Relaxed structures: Fm-3m ScN(100) on P42/mnm MgSb2O6(100)

4 cells of ScN(100) on 1 of MgSb2O6(100), with [001] along [010]; the film is strained by +3.3% and +2.7% in the plane and −1.1% along its normal. The learned potential PET-MAD placed the film on the substrate, for up to three pairs of terminations. DFT then relaxed up to 6 Å on each side of the interface, with the rest of the substrate held and the rest of the film rigid, and the same atoms of each slab alone.

The interface (8 Mg, 40 N, 48 O, 16 Sb and 40 Sc atoms), relaxed in r2SCAN+rVV10:
152
Lattice="4.6503 0 0 0 9.2538 0 0 0 53.76" pbc="T T F"
O 2.917 2.961 6.631
O 2.921 6.292 6.631
O 3.145 0 6.761
Mg 2.368 4.627 7.605
Sb 2.409 1.557 7.739
Sb 2.41 7.695 7.739
O 1.311 0 8.465
O 1.269 3.017 8.576
O 1.268 6.237 8.575
O 3.679 1.556 9.215
O 3.696 4.627 9.181
O 3.677 7.698 9.216
Mg 0.024 0 10.094
Sb 4.636 3.082 10.066
Sb 4.635 6.173 10.066
O 0.886 4.628 10.944
O 0.942 1.589 10.977
O 0.942 7.665 10.977
O 3.221 0.001 11.532
O 3.256 3.043 11.494
O 3.256 6.211 11.495
Sb 2.325 1.55 12.41
Mg 2.325 4.627 12.41
Sb 2.325 7.703 12.41
O 1.437 0 13.298
O 1.404 3.041 13.331
O 1.404 6.212 13.331
O 3.729 1.585 13.814
O 3.762 4.627 13.847
O 3.729 7.668 13.814
Mg 0 0 14.735
Sb 0 3.076 14.735
Sb 0 6.177 14.735
O 0.888 4.627 15.623
O 0.921 1.585 15.656
O 0.921 7.668 15.656
O 3.246 3.041 16.139
O 3.246 6.212 16.139
O 3.213 0 16.172
Sb 2.325 1.55 17.06
Mg 2.325 4.627 17.06
Sb 2.325 7.703 17.06
O 1.437 0 17.948
O 1.404 3.041 17.981
O 1.404 6.212 17.981
O 3.729 1.585 18.465
O 3.762 4.627 18.497
O 3.729 7.668 18.465
Mg 0 0 19.385
Sb 0 3.076 19.385
Sb 0 6.177 19.385
O 0.875 4.631 20.304
O 0.897 7.678 20.287
O 0.913 1.616 20.358
O 3.204 6.191 20.721
O 3.182 0.063 20.762
O 3.248 3.056 20.831
Sb 2.35 7.735 21.602
Sb 2.338 1.575 21.768
Mg 2.345 4.633 21.787
O 1.476 9.22 22.595
O 1.488 6.31 22.657
O 1.424 3.028 22.786
O 3.825 7.681 22.861
O 3.716 1.537 23.192
O 3.767 4.68 23.261
Sb 0.011 6.213 23.925
Mg 4.634 9.194 23.938
Sb 0.119 2.893 24.294
O 1.026 1.224 25.045
O 1.134 5.169 25.081
O 4.387 7.626 25.216
Sc 1.412 0.911 27.02
Sc 1.416 5.464 27.087
Sc 3.717 7.801 27.152
N 3.678 0.896 27.298
N 1.415 3.189 27.339
Sc 3.703 3.2 27.283
N 3.681 5.447 27.326
N 1.519 7.822 27.329
Sc 3.726 0.854 29.402
Sc 1.393 3.179 29.433
N 3.724 3.181 29.447
Sc 3.727 5.52 29.419
Sc 1.401 7.819 29.407
N 3.749 7.813 29.448
N 1.389 0.873 29.47
N 1.391 5.502 29.473
Sc 1.399 0.87 31.632
Sc 3.724 3.185 31.642
Sc 1.399 5.503 31.633
Sc 3.727 7.815 31.638
N 3.724 0.873 31.672
N 1.397 3.185 31.675
N 3.724 5.499 31.676
N 1.405 7.815 31.675
N 1.4 0.873 33.859
Sc 3.725 0.873 33.859
Sc 1.4 3.187 33.859
N 3.725 3.187 33.859
N 1.4 5.5 33.859
Sc 3.725 5.5 33.859
Sc 1.4 7.813 33.859
N 3.725 7.813 33.859
Sc 1.4 0.873 36.087
N 3.725 0.873 36.087
N 1.4 3.187 36.087
Sc 3.725 3.187 36.087
Sc 1.4 5.5 36.087
N 3.725 5.5 36.087
N 1.4 7.813 36.087
Sc 3.725 7.813 36.087
N 1.4 0.873 38.315
Sc 3.725 0.873 38.315
Sc 1.4 3.187 38.315
N 3.725 3.187 38.315
N 1.4 5.5 38.315
Sc 3.725 5.5 38.315
Sc 1.4 7.813 38.315
N 3.725 7.813 38.315
Sc 1.4 0.873 40.542
N 3.725 0.873 40.542
N 1.4 3.187 40.542
Sc 3.725 3.187 40.542
Sc 1.4 5.5 40.542
N 3.725 5.5 40.542
N 1.4 7.813 40.542
Sc 3.725 7.813 40.542
N 1.4 0.873 42.77
Sc 3.725 0.873 42.77
Sc 1.4 3.187 42.77
N 3.725 3.187 42.77
N 1.4 5.5 42.77
Sc 3.725 5.5 42.77
Sc 1.4 7.813 42.77
N 3.725 7.813 42.77
Sc 1.403 0.873 44.968
N 3.723 0.873 44.983
N 1.398 3.186 44.983
Sc 3.728 3.187 44.968
Sc 1.403 5.5 44.968
N 3.723 5.5 44.983
N 1.398 7.813 44.983
Sc 3.728 7.813 44.968
N 1.399 0.872 47.133
Sc 3.726 0.871 47.102
Sc 1.401 3.185 47.102
N 3.724 3.186 47.133
N 1.399 5.499 47.133
Sc 3.726 5.498 47.102
Sc 1.401 7.811 47.102
N 3.724 7.812 47.133

The strained slab of Fm-3m ScN(100) alone (40 N and 40 Sc atoms), relaxed in r2SCAN+rVV10:
80
Lattice="4.6503 0 0 0 9.2538 0 0 0 33.6" pbc="T T F"
Sc 1.41 0.885 6.886
N 3.734 0.887 6.876
N 1.408 3.2 6.876
Sc 3.735 3.198 6.886
Sc 1.41 5.512 6.886
N 3.734 5.514 6.876
N 1.408 7.827 6.876
Sc 3.735 7.825 6.886
N 1.409 0.886 9.018
Sc 3.735 0.885 9.023
Sc 1.409 3.199 9.023
N 3.734 3.199 9.018
N 1.409 5.513 9.018
Sc 3.735 5.512 9.023
Sc 1.409 7.826 9.023
N 3.734 7.826 9.018
Sc 1.409 0.885 11.237
N 3.734 0.887 11.242
N 1.409 3.2 11.242
Sc 3.734 3.199 11.237
Sc 1.409 5.512 11.237
N 3.734 5.514 11.242
N 1.409 7.827 11.242
Sc 3.734 7.826 11.237
N 1.409 0.886 13.441
Sc 3.734 0.886 13.441
Sc 1.409 3.2 13.441
N 3.734 3.2 13.441
N 1.409 5.513 13.441
Sc 3.734 5.513 13.441
Sc 1.409 7.826 13.441
N 3.734 7.826 13.441
Sc 1.409 0.886 15.668
N 3.734 0.886 15.668
N 1.409 3.2 15.668
Sc 3.734 3.2 15.668
Sc 1.409 5.513 15.668
N 3.734 5.513 15.668
N 1.409 7.826 15.668
Sc 3.734 7.826 15.668
N 1.409 0.886 17.896
Sc 3.734 0.886 17.896
Sc 1.409 3.2 17.896
N 3.734 3.2 17.896
N 1.409 5.513 17.896
Sc 3.734 5.513 17.896
Sc 1.409 7.826 17.896
N 3.734 7.826 17.896
Sc 1.409 0.886 20.123
N 3.734 0.886 20.123
N 1.409 3.2 20.123
Sc 3.734 3.2 20.123
Sc 1.409 5.513 20.123
N 3.734 5.513 20.123
N 1.409 7.826 20.123
Sc 3.734 7.826 20.123
N 1.409 0.886 22.351
Sc 3.734 0.886 22.351
Sc 1.409 3.2 22.351
N 3.734 3.2 22.351
N 1.409 5.513 22.351
Sc 3.734 5.513 22.351
Sc 1.409 7.826 22.351
N 3.734 7.826 22.351
Sc 1.413 0.886 24.55
Sc 3.738 3.2 24.55
Sc 1.413 5.513 24.55
Sc 3.738 7.826 24.55
N 3.732 0.886 24.564
N 1.407 3.199 24.564
N 3.732 5.513 24.564
N 1.407 7.826 24.564
N 1.408 0.885 26.714
Sc 3.735 0.884 26.683
Sc 1.41 3.198 26.683
N 3.734 3.199 26.714
N 1.408 5.512 26.714
Sc 3.735 5.511 26.683
Sc 1.41 7.824 26.683
N 3.734 7.825 26.714
